Relaxed structures from a DFT study of the reaction Al(CH3)3* → Al(CH3)2* + CH3* on Al-terminated θ-CuAl2(001) precovered with 2.2 acac per nm²

They can include metastable forms and reference structures, such as a clean host or a free molecule. Learned potentials proposed many of the starting structures, and made any amorphous part.

A slab (Al80C20Cu30H28O8), relaxed in rev-vdW-DF2 with the first 60 atoms held:
166
Lattice="13.5152 0 0 0 13.5152 0 0 0 27.5" pbc="T T F"
Al 2.275 0.068 6
Al 5.474 0.428 6
Al 13.447 2.275 6
Al 3.131 2.635 6
Al 7.681 2.771 6
Al 10.88 3.131 6
Al 5.338 4.978 6
Al 8.537 5.338 6
Al 13.087 5.474 6
Al 2.771 5.834 6
Al 10.744 7.681 6
Al 0.428 8.041 6
Al 4.978 8.177 6
Al 8.177 8.537 6
Al 2.635 10.384 6
Al 5.834 10.744 6
Al 10.384 10.88 6
Al 0.068 11.24 6
Al 8.041 13.087 6
Al 11.24 13.447 6
Cu 0 0 7.218
Cu 9.461 1.352 7.218
Cu 5.406 2.703 7.218
Cu 1.352 4.055 7.218
Cu 10.812 5.406 7.218
Cu 6.758 6.758 7.218
Cu 2.703 8.109 7.218
Cu 12.164 9.461 7.218
Cu 8.109 10.812 7.218
Cu 4.055 12.164 7.218
Al 3.987 0.924 8.435
Al 7.186 1.284 8.435
Al 11.736 1.419 8.435
Al 1.419 1.779 8.435
Al 9.393 3.627 8.435
Al 12.591 3.987 8.435
Al 3.627 4.122 8.435
Al 6.826 4.482 8.435
Al 1.284 6.33 8.435
Al 4.482 6.69 8.435
Al 9.033 6.826 8.435
Al 12.232 7.186 8.435
Al 6.69 9.033 8.435
Al 9.889 9.393 8.435
Al 0.924 9.529 8.435
Al 4.122 9.889 8.435
Al 12.096 11.736 8.435
Al 1.779 12.096 8.435
Al 6.33 12.232 8.435
Al 9.529 12.591 8.435
Cu 0 0 9.653
Cu 9.461 1.352 9.653
Cu 5.406 2.703 9.653
Cu 1.352 4.055 9.653
Cu 10.812 5.406 9.653
Cu 6.758 6.758 9.653
Cu 2.703 8.109 9.653
Cu 12.164 9.461 9.653
Cu 8.109 10.812 9.653
Cu 4.055 12.164 9.653
Al 2.839 5.822 10.734
Al 10.712 7.699 10.745
Al 8.18 8.533 10.743
Al 10.431 10.96 10.747
Al 5.481 0.407 10.814
Al 3.104 2.58 10.808
Al 7.703 2.738 10.849
Al 8.534 5.282 10.807
Al 13.133 5.581 10.771
Al 2.623 10.386 10.803
Al 8.028 13.096 10.827
Al 2.217 0.012 10.932
Al 13.448 2.233 10.887
Al 10.866 3.112 10.876
Al 5.358 4.981 10.854
Al 0.494 8.119 10.921
Al 4.995 8.207 10.944
Al 5.808 10.753 10.947
Al 0.086 11.247 10.945
Al 11.276 13.507 10.899
Cu 9.501 1.34 12.142
Cu 5.431 2.711 12.105
Cu 1.329 4.021 12.119
Cu 10.841 5.411 12.098
Cu 6.744 6.749 12.121
Cu 2.749 8.119 12.145
Cu 12.204 9.443 12.066
Cu 8.073 10.828 12.107
Cu 4.021 12.181 12.108
Cu 13.492 13.49 12.277
Al 12.561 3.874 12.935
Al 3.973 0.972 13.05
Al 3.647 4.201 13.047
Al 9.079 6.858 13.024
Al 9.922 9.401 12.998
Al 9.662 12.488 13.006
Al 7.189 1.178 13.104
Al 6.955 4.428 13.066
Al 1.452 6.258 13.071
Al 12.179 7.218 13.053
Al 1.473 1.766 13.332
Al 9.432 3.6 13.323
Al 4.489 6.705 13.327
Al 7.134 8.888 13.251
Al 3.932 9.999 13.272
Al 6.28 12.233 13.347
Al 12.151 11.552 13.38
Al 1.843 12.062 13.406
Al 0.953 9.477 13.456
Al 11.643 1.063 13.574
O 0.093 6.863 14.204
O 11.915 2.805 14.306
O 5.857 11.454 14.863
C 10.657 3.335 14.975
O 4.917 7.21 15.043
C 0.405 8.171 14.988
C 5.199 10.204 14.967
O 12.666 10.816 14.963
O 11.141 0.338 15.143
O 1.249 2.212 15.073
H 11.531 5.336 15.142
O 1.781 12.882 15.066
C 6.28 9.145 15.214
H 2.394 7.424 15.546
C 5.995 7.798 15.488
H 7.149 6.011 15.715
C 12.648 8.554 15.659
C 12.116 9.807 15.66
C 11.023 4.583 15.764
H 7.128 9.558 15.786
H 10.129 10.612 15.803
C 10.048 2.328 15.877
C 10.277 0.995 15.953
C 1.446 7.743 16.012
H 3.569 11.086 16.081
H 10.103 5.05 16.153
C 4.298 10.274 16.204
C 1.268 12.949 16.248
C 0.997 1.935 16.303
C 6.93 6.935 16.279
H 12.181 7.806 16.316
H 3.767 9.328 16.375
H 1.155 10.81 16.408
H 8.978 12.856 16.383
H 7.865 7.451 16.529
C 10.898 10.166 16.457
H 9.312 2.747 16.569
H 11.668 4.338 16.626
H 1.062 6.909 16.629
H 0.268 3.91 16.672
H 1.672 8.583 16.686
C 0.906 0.648 16.848
C 9.563 0.106 16.924
H 10.476 9.291 16.97
H 4.92 10.505 17.09
C 1.144 11.689 17.059
C 0.851 3.137 17.19
H 6.424 6.63 17.21
H 11.151 10.937 17.202
H 1.855 3.558 17.373
H 8.879 0.676 17.566
H 10.287 13.086 17.56
H 0.219 11.695 17.653
H 1.994 11.621 17.759
H 0.578 0.589 17.886
H 0.391 2.895 18.156
